Relaxed surfaces of B3Ti2Pt (P-3m1)

Miller indices refer to the conventional cell with roughly a = 3.0 Å, c = 16.0 Å. A slab's termination, or an adsorbate's site, needn't be the most stable one. Unless it was free, the lattice is the bulk crystal's, which may come from another functional.

A (0001) slab (6 B, 2 Pt and 4 Ti atoms), relaxed in r2SCAN:
12
Lattice="2.9856 0 0 -1.4928 2.5856 0 0 0 28.4587" pbc="T T F"
Pt 1.493 0.862 7.398
Ti 0 0 9.401
B 1.493 0.862 10.991
B 0 1.724 10.974
Ti 0 0 12.6
B 1.493 0.862 14.232
B 0 1.724 14.227
Ti 0 0 15.858
B 1.493 0.862 17.485
B 0 1.724 17.467
Ti 0 0 19.058
Pt 0 1.724 21.061

A (0001) slab with H added as an adsorbate (42 B, 1 H, 14 Pt and 28 Ti atoms), relaxed in r2SCAN with the first 49 atoms held:
85
Lattice="-1.4928 7.7569 0 -7.4641 2.5856 0 0 0 28.4587" pbc="T T F"
Pt -1.493 0.862 6.148
Pt -5.971 3.448 6.148
Pt -2.986 3.448 6.148
Pt -7.464 6.033 6.148
Pt -4.478 6.033 6.148
Pt -1.493 6.033 6.148
Pt -5.971 8.619 6.148
Ti 0 0 8.151
Ti -4.478 2.586 8.151
Ti -1.493 2.586 8.151
Ti -5.971 5.171 8.151
Ti -2.986 5.171 8.151
Ti -7.464 7.757 8.151
Ti -4.478 7.757 8.151
B -1.493 0.862 9.741
B -2.986 1.724 9.724
B -5.971 3.448 9.741
B -2.986 3.448 9.741
B -7.464 4.309 9.724
B -4.478 4.309 9.724
B -1.493 4.309 9.724
B -7.464 6.033 9.741
B -4.478 6.033 9.741
B -1.493 6.033 9.741
B -5.971 6.895 9.724
B -2.986 6.895 9.724
B -5.971 8.619 9.741
B -7.464 9.481 9.724
Ti 0 0 11.35
Ti -4.478 2.586 11.35
Ti -1.493 2.586 11.35
Ti -5.971 5.171 11.35
Ti -2.986 5.171 11.35
Ti -7.464 7.757 11.35
Ti -4.478 7.757 11.35
B -1.493 0.862 12.982
B -2.986 1.724 12.977
B -5.971 3.448 12.982
B -2.986 3.448 12.982
B -7.464 4.309 12.977
B -4.478 4.309 12.977
B -1.493 4.309 12.977
B -7.464 6.033 12.982
B -4.478 6.033 12.982
B -1.493 6.033 12.982
B -5.971 6.895 12.977
B -2.986 6.895 12.977
B -5.971 8.619 12.982
B -7.464 9.481 12.977
Ti 0 0 14.611
Ti -4.48 2.585 14.606
Ti -1.491 2.584 14.606
Ti -5.972 5.17 14.607
Ti -2.985 5.173 14.606
Ti -7.465 7.758 14.607
Ti -4.477 7.757 14.607
B -1.491 0.86 16.24
B -2.984 1.723 16.211
B -5.974 3.447 16.24
B -2.986 3.448 16.223
B -7.465 4.307 16.225
B -4.48 4.309 16.211
B -1.493 4.311 16.211
B -7.464 6.033 16.23
B -4.478 6.033 16.23
B -1.493 6.036 16.24
B -5.971 6.895 16.211
B -2.984 6.896 16.225
B -5.972 8.619 16.23
B -7.466 9.482 16.225
Ti 0 0 17.838
Ti -4.466 2.587 17.797
Ti -1.501 2.596 17.797
Ti -5.967 5.177 17.802
Ti -2.991 5.159 17.797
Ti -7.461 7.751 17.802
Ti -4.485 7.758 17.802
Pt -2.942 1.701 19.799
Pt -4.52 4.284 19.799
Pt -1.494 4.358 19.799
Pt -7.494 4.467 19.838
Pt -3.107 6.79 19.838
Pt -5.971 6.895 19.816
Pt -7.313 9.428 19.838
H 0 0 20.068

A (0001) slab with H added as an adsorbate (42 B, 1 H, 14 Pt and 28 Ti atoms), relaxed in r2SCAN with the first 49 atoms held:
85
Lattice="-1.4928 7.7569 0 -7.4641 2.5856 0 0 0 28.4587" pbc="T T F"
Pt -1.493 0.862 6.148
Pt -5.971 3.448 6.148
Pt -2.986 3.448 6.148
Pt -7.464 6.033 6.148
Pt -4.478 6.033 6.148
Pt -1.493 6.033 6.148
Pt -5.971 8.619 6.148
Ti 0 0 8.151
Ti -4.478 2.586 8.151
Ti -1.493 2.586 8.151
Ti -5.971 5.171 8.151
Ti -2.986 5.171 8.151
Ti -7.464 7.757 8.151
Ti -4.478 7.757 8.151
B -1.493 0.862 9.741
B -2.986 1.724 9.724
B -5.971 3.448 9.741
B -2.986 3.448 9.741
B -7.464 4.309 9.724
B -4.478 4.309 9.724
B -1.493 4.309 9.724
B -7.464 6.033 9.741
B -4.478 6.033 9.741
B -1.493 6.033 9.741
B -5.971 6.895 9.724
B -2.986 6.895 9.724
B -5.971 8.619 9.741
B -7.464 9.481 9.724
Ti 0 0 11.35
Ti -4.478 2.586 11.35
Ti -1.493 2.586 11.35
Ti -5.971 5.171 11.35
Ti -2.986 5.171 11.35
Ti -7.464 7.757 11.35
Ti -4.478 7.757 11.35
B -1.493 0.862 12.982
B -2.986 1.724 12.977
B -5.971 3.448 12.982
B -2.986 3.448 12.982
B -7.464 4.309 12.977
B -4.478 4.309 12.977
B -1.493 4.309 12.977
B -7.464 6.033 12.982
B -4.478 6.033 12.982
B -1.493 6.033 12.982
B -5.971 6.895 12.977
B -2.986 6.895 12.977
B -5.971 8.619 12.982
B -7.464 9.481 12.977
Ti -0.002 0 14.609
Ti -4.478 2.584 14.606
Ti -1.492 2.584 14.609
Ti -5.972 5.172 14.606
Ti -2.984 5.172 14.606
Ti -7.464 7.757 14.606
Ti -4.477 7.758 14.609
B -1.493 0.862 16.246
B -2.986 1.722 16.221
B -5.974 3.449 16.228
B -2.985 3.444 16.228
B -7.466 4.31 16.221
B -4.478 4.309 16.208
B -1.492 4.308 16.214
B -7.464 6.034 16.234
B -4.476 6.035 16.228
B -1.493 6.033 16.234
B -5.971 6.897 16.214
B -2.984 6.896 16.221
B -5.972 8.619 16.234
B -7.466 9.48 16.214
Ti -7.452 2.582 17.814
Ti -4.488 2.591 17.791
Ti -1.495 2.598 17.814
Ti -5.962 5.177 17.791
Ti -2.985 5.161 17.791
Ti -4.488 7.749 17.814
Ti -7.464 7.757 17.814
Pt -3.131 1.755 19.843
Pt -4.478 4.309 19.801
Pt -1.493 4.269 19.804
Pt -7.365 4.42 19.843
Pt -2.939 6.753 19.843
Pt -5.937 6.915 19.804
Pt -7.499 9.501 19.804
H -1.493 0.862 19.987

A (0001) slab with H added as an adsorbate (42 B, 1 H, 14 Pt and 28 Ti atoms), relaxed in r2SCAN with the first 49 atoms held:
85
Lattice="-1.4928 7.7569 0 -7.4641 2.5856 0 0 0 28.4587" pbc="T T F"
Pt -1.493 0.862 6.148
Pt -5.971 3.448 6.148
Pt -2.986 3.448 6.148
Pt -7.464 6.033 6.148
Pt -4.478 6.033 6.148
Pt -1.493 6.033 6.148
Pt -5.971 8.619 6.148
Ti 0 0 8.151
Ti -4.478 2.586 8.151
Ti -1.493 2.586 8.151
Ti -5.971 5.171 8.151
Ti -2.986 5.171 8.151
Ti -7.464 7.757 8.151
Ti -4.478 7.757 8.151
B -1.493 0.862 9.741
B -2.986 1.724 9.724
B -5.971 3.448 9.741
B -2.986 3.448 9.741
B -7.464 4.309 9.724
B -4.478 4.309 9.724
B -1.493 4.309 9.724
B -7.464 6.033 9.741
B -4.478 6.033 9.741
B -1.493 6.033 9.741
B -5.971 6.895 9.724
B -2.986 6.895 9.724
B -5.971 8.619 9.741
B -7.464 9.481 9.724
Ti 0 0 11.35
Ti -4.478 2.586 11.35
Ti -1.493 2.586 11.35
Ti -5.971 5.171 11.35
Ti -2.986 5.171 11.35
Ti -7.464 7.757 11.35
Ti -4.478 7.757 11.35
B -1.493 0.862 12.982
B -2.986 1.724 12.977
B -5.971 3.448 12.982
B -2.986 3.448 12.982
B -7.464 4.309 12.977
B -4.478 4.309 12.977
B -1.493 4.309 12.977
B -7.464 6.033 12.982
B -4.478 6.033 12.982
B -1.493 6.033 12.982
B -5.971 6.895 12.977
B -2.986 6.895 12.977
B -5.971 8.619 12.982
B -7.464 9.481 12.977
Ti -7.463 2.585 14.605
Ti -4.477 2.587 14.61
Ti -1.495 2.586 14.605
Ti -5.97 5.174 14.605
Ti -2.985 5.172 14.611
Ti -7.465 7.758 14.61
Ti -4.478 7.757 14.61
B -1.491 0.864 16.236
B -2.985 1.725 16.221
B -5.972 3.45 16.236
B -2.984 3.448 16.243
B -7.464 4.311 16.202
B -4.479 4.312 16.22
B -1.493 4.31 16.22
B -7.464 6.033 16.236
B -4.479 6.034 16.243
B -1.492 6.036 16.243
B -5.971 6.897 16.221
B -2.984 6.897 16.22
B -5.971 8.62 16.239
B -7.463 9.482 16.221
Ti -7.465 2.605 17.814
Ti -4.479 2.589 17.812
Ti -1.478 2.58 17.814
Ti -5.983 5.165 17.813
Ti -2.985 5.173 17.811
Ti -7.464 7.757 17.812
Ti -4.476 7.76 17.812
Pt -2.988 1.734 19.824
Pt -4.475 4.308 19.822
Pt -1.491 4.314 19.822
Pt -5.959 6.899 19.825
Pt -2.987 6.901 19.821
Pt -7.471 9.475 19.825
Pt -7.451 4.321 19.856
H -7.433 4.335 21.489

A (0001) slab with OH added as an adsorbate (42 B, 1 H, 1 O, 14 Pt and 28 Ti atoms), relaxed in r2SCAN with the first 49 atoms held:
86
Lattice="-1.4928 7.7569 0 -7.4641 2.5856 0 0 0 28.4587" pbc="T T F"
Pt -1.493 0.862 6.148
Pt -5.971 3.448 6.148
Pt -2.986 3.448 6.148
Pt -7.464 6.033 6.148
Pt -4.478 6.033 6.148
Pt -1.493 6.033 6.148
Pt -5.971 8.619 6.148
Ti 0 0 8.151
Ti -4.478 2.586 8.151
Ti -1.493 2.586 8.151
Ti -5.971 5.171 8.151
Ti -2.986 5.171 8.151
Ti -7.464 7.757 8.151
Ti -4.478 7.757 8.151
B -1.493 0.862 9.741
B -2.986 1.724 9.724
B -5.971 3.448 9.741
B -2.986 3.448 9.741
B -7.464 4.309 9.724
B -4.478 4.309 9.724
B -1.493 4.309 9.724
B -7.464 6.033 9.741
B -4.478 6.033 9.741
B -1.493 6.033 9.741
B -5.971 6.895 9.724
B -2.986 6.895 9.724
B -5.971 8.619 9.741
B -7.464 9.481 9.724
Ti 0 0 11.35
Ti -4.478 2.586 11.35
Ti -1.493 2.586 11.35
Ti -5.971 5.171 11.35
Ti -2.986 5.171 11.35
Ti -7.464 7.757 11.35
Ti -4.478 7.757 11.35
B -1.493 0.862 12.982
B -2.986 1.724 12.977
B -5.971 3.448 12.982
B -2.986 3.448 12.982
B -7.464 4.309 12.977
B -4.478 4.309 12.977
B -1.493 4.309 12.977
B -7.464 6.033 12.982
B -4.478 6.033 12.982
B -1.493 6.033 12.982
B -5.971 6.895 12.977
B -2.986 6.895 12.977
B -5.971 8.619 12.982
B -7.464 9.481 12.977
Ti 0 0 14.605
Ti -4.476 2.587 14.611
Ti -1.494 2.587 14.608
Ti -5.97 5.172 14.607
Ti -2.986 5.17 14.609
Ti -7.464 7.757 14.61
Ti -4.48 7.756 14.608
B -1.494 0.862 16.231
B -2.985 1.724 16.223
B -5.972 3.449 16.234
B -2.985 3.449 16.247
B -7.465 4.31 16.208
B -4.478 4.311 16.224
B -1.494 4.309 16.223
B -7.464 6.033 16.235
B -4.479 6.032 16.242
B -1.493 6.032 16.235
B -5.971 6.895 16.222
B -2.985 6.895 16.209
B -5.97 8.619 16.24
B -7.464 9.481 16.215
Ti -0.006 0.003 17.79
Ti -4.482 2.588 17.805
Ti -1.472 2.583 17.813
Ti -5.995 5.162 17.821
Ti -2.991 5.194 17.823
Ti -4.463 7.741 17.814
Ti -7.464 7.759 17.807
Pt -3.027 1.78 19.808
Pt -7.499 4.23 19.831
Pt -4.48 4.326 19.821
Pt -1.484 4.299 19.822
Pt -5.964 6.894 19.823
Pt -2.968 6.967 19.83
Pt -7.443 9.438 19.801
O -0.7 0.405 21.626
H -1.396 0.822 22.147

A (0001) slab with OH added as an adsorbate (42 B, 1 H, 1 O, 14 Pt and 28 Ti atoms), relaxed in r2SCAN with the first 49 atoms held:
86
Lattice="-1.4928 7.7569 0 -7.4641 2.5856 0 0 0 28.4587" pbc="T T F"
Pt -1.493 0.862 6.148
Pt -5.971 3.448 6.148
Pt -2.986 3.448 6.148
Pt -7.464 6.033 6.148
Pt -4.478 6.033 6.148
Pt -1.493 6.033 6.148
Pt -5.971 8.619 6.148
Ti 0 0 8.151
Ti -4.478 2.586 8.151
Ti -1.493 2.586 8.151
Ti -5.971 5.171 8.151
Ti -2.986 5.171 8.151
Ti -7.464 7.757 8.151
Ti -4.478 7.757 8.151
B -1.493 0.862 9.741
B -2.986 1.724 9.724
B -5.971 3.448 9.741
B -2.986 3.448 9.741
B -7.464 4.309 9.724
B -4.478 4.309 9.724
B -1.493 4.309 9.724
B -7.464 6.033 9.741
B -4.478 6.033 9.741
B -1.493 6.033 9.741
B -5.971 6.895 9.724
B -2.986 6.895 9.724
B -5.971 8.619 9.741
B -7.464 9.481 9.724
Ti 0 0 11.35
Ti -4.478 2.586 11.35
Ti -1.493 2.586 11.35
Ti -5.971 5.171 11.35
Ti -2.986 5.171 11.35
Ti -7.464 7.757 11.35
Ti -4.478 7.757 11.35
B -1.493 0.862 12.982
B -2.986 1.724 12.977
B -5.971 3.448 12.982
B -2.986 3.448 12.982
B -7.464 4.309 12.977
B -4.478 4.309 12.977
B -1.493 4.309 12.977
B -7.464 6.033 12.982
B -4.478 6.033 12.982
B -1.493 6.033 12.982
B -5.971 6.895 12.977
B -2.986 6.895 12.977
B -5.971 8.619 12.982
B -7.464 9.481 12.977
Ti -7.462 2.585 14.607
Ti -4.478 2.587 14.609
Ti -1.493 2.587 14.607
Ti -5.97 5.17 14.609
Ti -2.987 5.171 14.609
Ti -7.464 7.757 14.61
Ti -4.48 7.756 14.607
B -1.493 0.862 16.227
B -2.986 1.724 16.211
B -5.97 3.448 16.242
B -2.986 3.448 16.242
B -7.464 4.31 16.211
B -4.478 4.309 16.229
B -1.494 4.31 16.221
B -7.464 6.033 16.237
B -4.479 6.032 16.242
B -1.493 6.033 16.237
B -5.971 6.894 16.221
B -2.985 6.895 16.211
B -5.972 8.619 16.237
B -7.463 9.482 16.221
Ti -0.004 0.002 17.796
Ti -4.46 2.575 17.824
Ti -1.493 2.581 17.796
Ti -5.989 5.161 17.824
Ti -2.986 5.192 17.824
Ti -7.464 7.757 17.81
Ti -4.475 7.759 17.796
Pt -2.962 1.724 19.813
Pt -7.476 4.289 19.813
Pt -4.478 4.309 19.828
Pt -1.475 4.293 19.819
Pt -5.966 6.919 19.819
Pt -2.997 6.915 19.813
Pt -7.488 9.473 19.819
O -1.493 0.862 21.5
H -1.493 0.862 22.463

A (0001) slab with OH added as an adsorbate (42 B, 1 H, 1 O, 14 Pt and 28 Ti atoms), relaxed in r2SCAN with the first 49 atoms held:
86
Lattice="-1.4928 7.7569 0 -7.4641 2.5856 0 0 0 28.4587" pbc="T T F"
Pt -1.493 0.862 6.148
Pt -5.971 3.448 6.148
Pt -2.986 3.448 6.148
Pt -7.464 6.033 6.148
Pt -4.478 6.033 6.148
Pt -1.493 6.033 6.148
Pt -5.971 8.619 6.148
Ti 0 0 8.151
Ti -4.478 2.586 8.151
Ti -1.493 2.586 8.151
Ti -5.971 5.171 8.151
Ti -2.986 5.171 8.151
Ti -7.464 7.757 8.151
Ti -4.478 7.757 8.151
B -1.493 0.862 9.741
B -2.986 1.724 9.724
B -5.971 3.448 9.741
B -2.986 3.448 9.741
B -7.464 4.309 9.724
B -4.478 4.309 9.724
B -1.493 4.309 9.724
B -7.464 6.033 9.741
B -4.478 6.033 9.741
B -1.493 6.033 9.741
B -5.971 6.895 9.724
B -2.986 6.895 9.724
B -5.971 8.619 9.741
B -7.464 9.481 9.724
Ti 0 0 11.35
Ti -4.478 2.586 11.35
Ti -1.493 2.586 11.35
Ti -5.971 5.171 11.35
Ti -2.986 5.171 11.35
Ti -7.464 7.757 11.35
Ti -4.478 7.757 11.35
B -1.493 0.862 12.982
B -2.986 1.724 12.977
B -5.971 3.448 12.982
B -2.986 3.448 12.982
B -7.464 4.309 12.977
B -4.478 4.309 12.977
B -1.493 4.309 12.977
B -7.464 6.033 12.982
B -4.478 6.033 12.982
B -1.493 6.033 12.982
B -5.971 6.895 12.977
B -2.986 6.895 12.977
B -5.971 8.619 12.982
B -7.464 9.481 12.977
Ti -4.477 2.586 14.61
Ti -1.495 2.586 14.605
Ti -5.97 5.173 14.604
Ti -2.986 5.171 14.612
Ti -7.466 7.757 14.611
Ti -4.479 7.755 14.61
Ti -1.492 7.755 14.604
B -1.492 0.862 16.232
B -2.985 1.724 16.221
B -5.972 3.448 16.232
B -2.985 3.446 16.245
B -7.464 4.31 16.197
B -4.48 4.31 16.22
B -1.494 4.308 16.222
B -7.464 6.032 16.234
B -4.48 6.032 16.244
B -1.493 6.034 16.244
B -5.971 6.894 16.222
B -2.984 6.895 16.22
B -5.971 8.619 16.239
B -7.465 9.481 16.22
Ti -7.466 2.617 17.808
Ti -4.478 2.587 17.81
Ti -1.463 2.567 17.815
Ti -6 5.153 17.815
Ti -2.989 5.173 17.812
Ti -7.464 7.757 17.811
Ti -4.476 7.755 17.81
Pt -3.019 1.75 19.823
Pt -7.476 4.3 19.826
Pt -4.47 4.309 19.82
Pt -1.488 4.319 19.822
Pt -5.936 6.905 19.823
Pt -2.988 6.875 19.818
Pt -7.474 9.444 19.818
O -7.394 4.08 21.865
H -7.784 4.838 22.314
